Relaxed point defects in NiLiPt2Zr3Sn2Al (Imm2)

Each is one defect in a periodic cell, named by the atoms that it adds and removes. Nearby atoms may have rearranged, and its site needn't be the most stable one. Unless it was free, the lattice is the bulk crystal's, which may come from another functional.

One Ni vacancy (Al8Li8Ni7Pt16Sn16Zr24), relaxed in PBEsol:
79
Lattice="8.7346 0 -6.3277 0 0 -12.6555 17.4691 13.2124 -12.6555" pbc="T T T"
Sn 21.826 11.025 -26.914
Zr 17.469 11.145 -23.983
Zr 21.835 11.034 -23.896
Sn 19.636 8.821 -23.762
Pt 15.297 11.131 -22.265
Pt 19.641 11.131 -22.265
Ni 15.288 6.606 -22.152
Al 13.101 6.606 -20.696
Zr 15.283 8.785 -20.74
Zr 19.656 8.785 -20.74
Sn 17.469 11.011 -20.596
Sn 21.847 11.025 -20.586
Pt 13.097 4.528 -19.102
Li 10.918 6.606 -19.095
Li 15.287 6.606 -19.097
Pt 13.097 8.684 -19.102
Pt 17.469 8.679 -19.103
Zr 8.735 2.068 -17.655
Zr 17.469 11.028 -17.578
Zr 21.837 11.034 -17.568
Sn 10.901 4.391 -17.434
Sn 15.282 8.807 -17.428
Sn 19.656 8.807 -17.428
Zr 8.735 6.606 -17.287
Zr 13.095 6.606 -17.282
Pt 6.563 2.081 -15.937
Pt 10.907 2.081 -15.937
Pt 15.281 11.153 -15.94
Pt 19.657 11.153 -15.94
Ni 10.916 6.606 -15.824
Ni 15.284 6.606 -15.82
Zr 6.548 4.427 -14.412
Zr 10.921 4.427 -14.412
Al 8.735 6.606 -14.372
Al 13.102 6.606 -14.368
Zr 15.283 8.786 -14.414
Zr 19.655 8.786 -14.414
Sn 4.357 2.188 -14.259
Sn 8.735 2.201 -14.268
Sn 17.469 11.006 -14.291
Zr 6.54 0 -14.117
Zr 2.083 0 -14.035
Pt 8.735 4.533 -12.775
Pt 13.106 4.528 -12.775
Li 10.917 6.606 -12.769
Li 15.286 6.606 -12.767
Pt 13.106 8.684 -12.775
Pt 17.469 8.686 -12.775
Ni 4.357 0 -12.664
Zr 8.735 2.185 -11.25
Al 2.232 0 -11.151
Al 6.555 0 -11.216
Zr 4.366 2.179 -11.24
Sn 6.547 4.406 -11.101
Sn 10.922 4.406 -11.101
Sn 15.303 8.821 -11.106
Zr 8.735 6.606 -10.952
Zr 13.109 6.606 -10.954
Li 4.452 0 -9.565
Pt 6.547 2.06 -9.612
Pt 10.922 2.06 -9.612
Li 0 0 -9.541
Ni 10.92 6.606 -9.492
Zr 6.549 4.427 -8.086
Zr 10.92 4.427 -8.086
Sn 8.735 2.206 -7.963
Al 8.735 6.606 -8.036
Sn 4.377 2.188 -7.931
Zr 2.194 0 -7.789
Zr 6.651 0 -7.707
Pt 8.735 4.526 -6.447
Ni 0 0 -6.333
Ni 4.377 0 -6.336
Al 2.18 0 -4.888
Zr 4.368 2.179 -4.913
Al 6.503 0 -4.823
Sn 6.568 4.391 -4.779
Li 0 0 -3.318
Li 4.282 0 -3.237
